Relaxed structures: amorphous La48Si47Ti5 oxynitride with 40% N

A learned potential made each cell by melting and quenching, and set its density. DFT then relaxed only the atoms.

A cell of the glass (La15N19O28Si15Ti2), relaxed in r2SCAN:
79
Lattice="10.4578 0 0 0 10.4578 0 0 0 10.4578" pbc="T T T"
La 1.46 9.63 0.067
Si 7.175 9.578 0.199
O 2.239 5.199 0.572
O 8.514 1.921 0.793
Si 0.99 6.336 0.806
O 4.694 4.885 1.26
O 4.866 1.246 1.528
La 0.55 2.61 1.635
N 7.336 4.564 1.631
N 10.354 5.362 1.715
Si 3.181 4.586 1.81
O 1.565 7.574 1.808
N 7.451 9.852 1.84
O 0.028 10.253 2.126
N 2.878 2.972 2.156
Si 5.927 5.129 2.328
N 2.674 0.016 2.4
La 3.833 8.049 2.367
Si 3.618 1.489 2.654
Ti 8.858 4.833 2.689
Si 8.932 9.883 2.66
La 6.939 1.91 2.802
O 5.767 6.71 2.775
O 2.961 5.684 3.047
O 9.247 8.409 3.24
Si 1.25 10.421 3.347
O 9.058 3.117 3.485
O 5.684 4.269 3.702
O 8.645 0.537 3.831
N 0.965 1.548 3.896
N 4.503 1.359 4.112
La 0.456 6.925 4.062
N 8.691 5.874 4.201
La 7.318 7.803 4.251
N 1.234 9.299 4.629
Ti 9.931 1.872 4.778
La 4.117 5.519 5.049
N 4.466 8.091 5.116
O 6.75 2.246 5.409
Si 5.092 2.148 5.468
La 8.048 4.328 5.889
La 3.383 10.008 5.891
N 10.364 3.294 5.996
O 4.223 3.443 5.958
O 1.611 5.74 6.054
O 9.936 0.412 6.168
O 9.786 8.146 6.217
Si 0.35 9.42 6.154
O 6.808 9.047 6.302
N 6.238 6.428 6.386
Si 5.521 8.017 6.502
Si 0.64 4.612 6.82
O 4.866 1.229 6.853
La 7.177 0.62 7.482
O 9.792 5.401 7.451
N 1.468 9.471 7.465
O 6.366 4.042 7.708
La 0.66 1.686 7.875
Si 6.046 5.655 7.882
N 4.673 8.467 7.903
O 1.649 3.974 7.967
La 2.47 7.07 8.242
La 3.99 3.282 8.32
O 4.453 5.64 8.312
N 8.751 2.006 8.548
La 9.107 7.499 8.456
O 7.243 6.071 8.902
Si 5.069 8.795 9.509
O 3.382 1.266 9.659
N 8.544 9.898 9.673
La 7.683 3.831 9.812
N 0.667 7.171 9.805
N 5.774 10.361 9.839
O 5.664 2.563 9.87
Si 9.134 1.072 9.954
N 0.377 1.192 10.151
Si 4.848 1.236 10.342
O 6.408 8.121 10.281
O 3.705 8.457 10.369

A cell of the glass (La15N19O28Si15Ti2), relaxed in r2SCAN:
79
Lattice="10.4578 0 0 0 10.4578 0 0 0 10.4578" pbc="T T T"
La 6.001 6.28 0.047
N 0.805 1.872 1.024
O 8.311 2.226 1.205
La 2.577 5.157 1.22
Si 5.011 0.476 1.329
N 3.29 0.655 1.261
N 7.643 7.361 1.404
O 0.02 5.751 1.538
N 2.656 7.867 1.454
N 5.302 9.211 1.682
N 7.925 10.14 1.702
O 6.417 4.322 1.856
Si 1.774 0.904 2.048
Si 6.983 8.78 2.069
Si 7.606 1.239 2.286
N 5.861 1.604 2.432
Si 4.126 8.114 2.387
O 4.775 6.628 2.548
N 0.903 9.971 2.529
O 3.909 3.636 2.737
Si 5.52 3.367 2.799
Si 1.723 8.531 2.829
Si 0.154 5.999 3.134
La 10.255 2.883 3.209
O 1.348 4.877 3.445
O 1.919 1.726 3.481
La 7.017 6.024 3.516
N 0.553 7.546 3.583
O 8.431 1.357 3.72
N 7.023 8.543 3.786
N 3.253 8.657 3.8
La 9.408 9.31 3.852
O 9.347 5.335 3.977
N 5.804 3.671 4.515
La 4.104 1.424 4.58
La 3.165 4.908 4.85
Si 6.53 9.143 5.29
O 6.054 0.263 5.474
Si 3.461 8.719 5.535
O 10.232 2.601 5.617
N 5.126 8.261 5.933
O 3.02 2.936 5.993
O 3.12 10.246 6.008
N 6.99 5.972 6.104
La 8.277 1.335 6.275
Ti 6.178 4.206 6.33
O 2.409 7.704 6.26
N 7.914 9.108 6.28
La 9.436 5.047 6.461
O 4.547 5.631 6.671
O 1.44 5.384 6.755
Si 5.679 6.839 6.804
La 1.38 1.324 6.943
O 7.804 3.491 6.921
O 10.117 10.141 7.076
N 10.17 7.347 7.309
Si 1.393 6.944 7.356
Si 9.196 8.769 7.368
O 5.391 3.38 7.82
La 3.24 4.279 8.305
O 5.804 7.35 8.35
La 6.103 9.748 8.411
O 7.653 1.018 8.572
O 10.406 2.126 8.889
N 2.077 6.932 8.939
O 8.466 8.807 8.872
N 2.558 1.919 9.152
O 3.297 9.745 9.244
La 6.915 2.988 9.593
O 7.845 5.241 9.579
O 1.357 4.154 9.949
Si 3.513 0.791 9.951
Si 1.14 2.537 9.954
Ti 2.187 8.407 10.019
N 5.241 0.909 10.125
La 9.479 6.8 10.133
La 9.441 0.294 10.223
O 0.498 8.921 10.163
O 4.306 4.759 10.267

A cell of the glass (La16N18O29Si15Ti), relaxed in r2SCAN:
79
Lattice="10.5036 0 0 0 10.5036 0 0 0 10.5036" pbc="T T T"
La 8.902 6.987 0.182
Si 1.395 0.021 0.636
O 0.003 9.593 0.555
Si 3.516 8.145 0.781
O 5.273 8.501 0.786
Si 8.892 10.054 0.796
N 8.849 1.224 0.978
O 10.186 3.606 1.305
La 5.02 4.913 1.268
N 2.74 9.574 1.437
N 3.118 3.413 1.69
O 3.443 6.809 1.707
N 1.079 1.339 1.785
La 5.418 1.447 1.823
Si 9.993 2.08 1.927
O 6.629 3.377 2.133
O 8.545 9.141 2.131
Si 2.32 2.269 2.688
La 1.656 5.392 2.718
O 8.248 6.355 2.689
La 6.455 8.273 3.168
Si 2.877 9.924 3.158
N 3.366 1.055 3.354
O 6.713 0.273 3.504
N 9.504 2.135 3.555
O 5.414 5.575 3.775
O 0.107 6.94 3.913
O 4.1 8.987 3.882
O 1.515 9.486 3.903
N 1.592 3.171 4.005
Si 9.007 6.76 4.077
La 9.709 10.125 4.111
La 7.591 3.833 4.162
O 8.256 8.13 4.636
Si 0.169 2.542 4.72
O 2.836 6.002 4.65
Si 6.617 0.682 5.121
Si 4.432 5.825 5.07
N 5.991 2.283 5.231
O 8.707 5.677 5.232
O 0.674 1.208 5.581
Si 4.564 8.882 5.569
La 3.097 1.824 5.743
O 8.148 0.565 5.804
La 1.497 7.91 5.784
N 5.906 9.817 5.82
O 9.793 3.292 5.887
N 4.901 7.253 5.923
N 4.43 4.468 6.249
O 3.238 9.572 6.306
O 10.119 9.109 6.461
Si 5.638 3.186 6.668
La 7.866 8.775 7.041
O 6.893 4.111 7.212
La 9.811 5.151 7.325
La 9.68 1.448 7.548
O 1.907 3.256 7.462
Ti 2.846 4.787 7.461
N 1.578 6.268 7.642
N 4.869 2.048 7.728
La 5.898 6.034 8.268
O 8.349 6.722 8.294
O 7.509 1.648 8.682
O 5.851 8.415 8.667
La 3.5 10.046 8.661
O 9.882 3.374 8.843
Si 5.892 1.693 9.043
N 3.346 5.119 9.247
Si 2.126 6.448 9.326
N 1.754 0.724 9.636
N 2.928 7.914 9.716
N 5.464 0.287 9.961
Si 6.219 9.265 10.012
La 1.627 3.128 10.056
N 7.919 9.227 10.135
O 5.739 2.867 10.213
O 0.854 6.057 10.335
La 8.081 3.33 10.402
O 6.958 5.644 10.446

A cell of the glass (La15N19O28Si15Ti2), relaxed in r2SCAN:
79
Lattice="10.4578 0 0 0 10.4578 0 0 0 10.4578" pbc="T T T"
O 9.137 1.768 0.196
O 6.182 1.177 0.322
Si 7.256 6.907 0.37
La 7.946 9.86 0.667
La 4.144 10.256 0.712
Si 6.133 2.76 0.795
La 4.277 5.942 0.786
O 2.418 1.714 0.889
Si 3.203 3.129 1.034
N 8.587 7.574 1.107
O 1.583 9.68 1.068
O 9.667 4.261 1.174
Si 1.878 8.067 1.197
Si 9.037 2.806 1.446
O 6.48 5.888 1.4
N 4.766 3.045 1.73
O 2.436 4.373 1.769
N 3.471 7.95 1.81
O 7.433 2.909 1.91
N 0.643 7.134 1.872
Si 9.565 7.704 2.479
O 9.854 2.109 2.717
O 6.854 9.974 2.82
O 3.847 0.01 2.978
N 9.527 9.359 3.01
La 0.599 4.961 3.183
La 1.221 0.057 3.446
La 6.869 5.061 3.643
Ti 3.987 8.589 3.606
N 9.124 6.56 3.679
La 5.614 1.338 3.902
Si 8.118 9.841 3.904
Si 9.296 2.155 4.362
N 5.206 7.2 4.368
O 8.873 3.727 4.471
N 8.138 0.948 4.621
N 2.435 8.647 4.569
O 5.088 3.993 5.051
N 7.717 8.568 5.083
N 0.333 2.019 5.226
N 1.451 5.874 5.213
Si 8.619 7.033 5.226
O 5.214 9.653 5.172
Si 6.039 8.234 5.489
O 4.075 1.642 5.681
O 7.495 5.925 5.691
Ti 1.053 7.62 5.812
La 3.701 6.048 5.913
O 0.412 9.865 5.949
Si 4.499 3.077 6.328
Si 0.385 0.943 6.535
N 9.73 7.173 6.509
La 0.058 4.332 6.659
La 3.332 9.996 6.659
N 3.273 3.915 7.109
N 5.894 7.8 7.166
O 5.831 2.887 7.257
N 2.191 7.787 7.267
La 8.78 9.19 7.414
O 1.665 1.051 7.57
O 9.593 1.077 7.597
O 8.616 3.97 7.823
La 6.676 5.261 7.84
La 7.493 1.988 8.506
O 6.686 10.03 8.497
Si 2.909 4.564 8.614
O 1.267 4.766 8.731
Si 3.004 7.591 8.731
Si 5.708 8.672 8.658
N 3.8 6.059 8.786
N 3.99 9.022 8.914
O 7.942 6.166 9.524
O 9.698 9.501 9.525
La 0.689 0.749 9.752
O 3.404 3.696 9.931
O 6.477 3.638 9.952
La 10.191 6.101 10.121
O 1.944 7.489 10.058
N 6.162 8.053 10.208

A cell of the glass (La15N19O28Si15Ti2), relaxed in r2SCAN:
79
Lattice="10.4578 0 0 0 10.4578 0 0 0 10.4578" pbc="T T T"
O 6.464 2.614 0.038
La 1.817 5.613 0.012
O 4.103 6.796 0.004
N 3.53 9.304 0.018
La 5.784 4.902 0.401
O 9.618 7.405 0.574
N 0.61 2.514 0.692
N 3.299 3.439 0.681
La 4.934 0.896 0.806
O 6.056 8.525 0.79
Si 4.442 8.165 0.858
N 8.253 5.074 1.152
Si 9.727 1.609 1.359
Si 2.059 2.645 1.622
N 2.684 1.022 2.015
N 10.41 0.202 2.164
N 1.837 6.156 2.344
O 4.215 8.089 2.476
N 6.616 0.367 2.579
N 8.704 2.54 2.563
Si 8.636 4.372 2.644
Si 1.499 0.108 2.911
O 5.836 2.885 2.892
N 4.797 5.431 2.867
La 10.382 7.715 2.901
Si 7.161 1.823 3.215
N 1.774 3.319 3.177
La 6.593 8.613 3.219
O 10.074 4.99 3.327
O 1.749 8.99 3.329
Ti 3.434 6.553 3.435
Si 1.318 4.918 3.467
Si 5.857 4.411 3.677
N 7.494 4.747 3.856
La 3.608 2.24 4.336
O 1.599 0.709 4.48
O 8.618 8.303 4.497
O 7.365 1.89 4.873
La 10.049 1.873 4.89
N 1.994 5.619 4.883
O 5.241 3.992 5.162
O 4.041 7.305 5.214
O 5.946 9.034 5.375
O 9.081 0.017 5.964
Si 9.078 8.838 6.013
La 2.278 9.25 5.985
O 0.124 8.164 6.108
O 3.758 0.708 6.299
La 7.487 4.158 6.251
Si 5.23 7.832 6.252
O 2.893 3.033 6.444
O 9.87 3.597 6.418
La 6.614 0.283 6.778
La 3.833 5.172 6.803
La 0.464 5.825 6.803
N 6.111 6.493 6.815
O 8.679 6.015 6.933
Si 2.847 1.648 7.333
N 8.035 8.588 7.409
O 1.261 1.209 7.47
N 4.424 8.634 7.499
Si 7.538 6.938 7.676
O 7.778 2.405 8.126
O 2.412 6.549 8.233
O 1.836 9.097 8.349
La 10.243 2.858 8.739
O 1.958 3.907 8.81
Ti 3.328 8.145 8.839
N 3.45 1.622 8.937
O 4.565 4.202 8.881
O 6.599 0.351 9.215
Si 3.353 3.228 9.446
N 7.578 6.581 9.369
O 10.067 5.285 9.451
Si 7.46 1.724 9.593
La 7.995 9.011 9.95
La 1.626 0.157 10.014
N 8.907 1.177 10.329
Si 8.877 6.02 10.357

A cell of the glass (La17N19O29Si15Ti), relaxed in r2SCAN:
81
Lattice="10.6071 0 0 0 10.6071 0 0 0 10.6071" pbc="T T T"
O 7.787 5.1 0.049
Si 1.115 1.365 0.063
La 9.908 4.478 0.07
La 4.784 1.832 0.625
O 2.127 2.468 0.724
Si 6.548 4.273 0.743
N 7.049 2.676 1.041
La 8.71 0.96 1.11
O 0.602 0.289 1.211
O 1.195 5.599 1.269
O 2.576 8.299 1.252
Si 8.593 8.471 1.314
N 7.2 7.445 1.359
La 5.026 8.858 1.378
N 10.164 7.788 1.608
O 3.826 0.153 2.338
N 6.197 4.975 2.311
Si 0.306 6.494 2.33
N 8.231 9.696 2.539
La 1.431 3.455 2.688
Si 6.711 6.591 2.734
O 3.427 4.872 2.787
O 9.889 2.442 2.887
O 10.045 5.257 2.986
La 1.583 9.546 2.965
N 4.891 2.583 3.185
Si 4.893 4.281 3.282
O 5.42 7.423 3.428
O 1.167 7.071 3.629
La 8.027 3.641 3.675
Ti 3.914 1.17 3.891
O 2.08 1.599 3.971
O 7.718 6.309 4.016
Si 8.656 9.866 4.167
O 10.314 9.958 4.337
O 8.138 0.691 4.83
N 5.135 4.948 4.844
La 3.13 6.29 4.781
N 4.518 10.436 5.19
La 9.886 6.592 5.312
O 8.26 8.687 5.296
La 0.061 1.459 5.379
O 9.507 4.186 5.604
La 6.323 7.371 5.737
N 7.114 3.336 6.084
O 4.561 2.628 6.179
Si 5.521 4.002 6.2
N 2.884 8.193 6.196
Si 3.364 9.81 6.314
O 2.041 0.193 6.354
La 6.293 0.958 6.415
N 1.543 5.822 6.613
Si 8.351 4.264 6.792
O 8.14 5.914 6.98
O 0.166 8.115 7.197
Si 1.698 7.452 7.25
N 0.838 3.022 7.425
O 9.494 1.117 7.525
N 5.493 5.006 7.595
N 6.564 9.002 7.799
O 4.12 10.087 7.835
La 2.926 1.795 7.898
Si 1.498 4.605 7.88
La 8.875 9.443 7.971
O 8.907 3.619 8.229
Si 10.099 2.434 8.311
N 3.002 4.268 8.645
Si 4.704 4.104 8.806
O 2.135 7.54 8.811
O 5.005 2.468 8.864
Si 5.234 9.308 8.883
O 0.581 5.252 9.094
La 6.721 6.623 9.261
O 1.878 0.42 9.601
N 4.858 7.893 9.777
N 10.336 2.137 9.992
O 5.441 10.446 10.106
La 0.845 8.839 10.258
N 8.869 9.223 10.335
N 5.156 4.638 10.392
La 3.087 6.096 10.458
